Relaxed structures: P63/mmc La(0001) on I4/mcm Mo2B(101)

12 cells of La(0001) on 7 of Mo2B(101), with [11-20] along [10-1]; the film is strained by −0.6% and −2.7% in the plane and +2.2% along its normal. The learned potential PET-MAD placed the film on the substrate, for up to three pairs of terminations. DFT then relaxed up to 6 Å on each side of the interface, with the rest of the substrate held and the rest of the film rigid, and the same atoms of each slab alone.

The strained slab of P63/mmc La(0001) alone (La48), relaxed in r2SCAN+rVV10:
48
Lattice="5.8119 4.4086 0 -14.6105 13.2259 0 0 0 22.4" pbc="T T F"
La -0.938 1.386 6.949
La 1.988 3.568 6.938
La -1.472 5.136 6.885
La -4.815 6.512 6.937
La 1.43 7.337 6.884
La -8.28 8.077 6.885
La -1.926 8.739 6.949
La -5.379 10.277 6.882
La -12.19 13.213 6.884
La -5.808 13.859 6.938
La -9.278 15.419 6.885
La -8.732 11.676 6.95
La -2.356 3.308 9.663
La 0.567 5.494 9.66
La -6.242 8.432 9.659
La -3.353 10.656 9.661
La -10.164 13.59 9.663
La -7.243 15.775 9.66
La 1.064 1.79 9.755
La 3.977 3.99 9.76
La -2.828 6.932 9.759
La 0.073 9.145 9.754
La -9.634 9.872 9.763
La -6.736 12.082 9.754
La -0.286 3.556 12.85
La -3.689 5.026 12.85
La 2.62 5.761 12.85
La -7.093 6.495 12.85
La -0.784 7.23 12.85
La -4.187 8.7 12.85
La -7.591 10.169 12.85
La -10.995 11.639 12.85
La -4.685 12.373 12.85
La -14.399 13.108 12.85
La -8.089 13.843 12.85
La -11.493 15.312 12.85
La 1.007 1.825 15.67
La -2.397 3.294 15.67
La 3.913 4.029 15.67
La 0.509 5.498 15.67
La -2.895 6.968 15.67
La -6.299 8.438 15.67
La 0.011 9.172 15.67
La -9.702 9.907 15.67
La -3.393 10.642 15.67
La -6.796 12.111 15.67
La -10.2 13.581 15.67
La -7.294 15.785 15.67
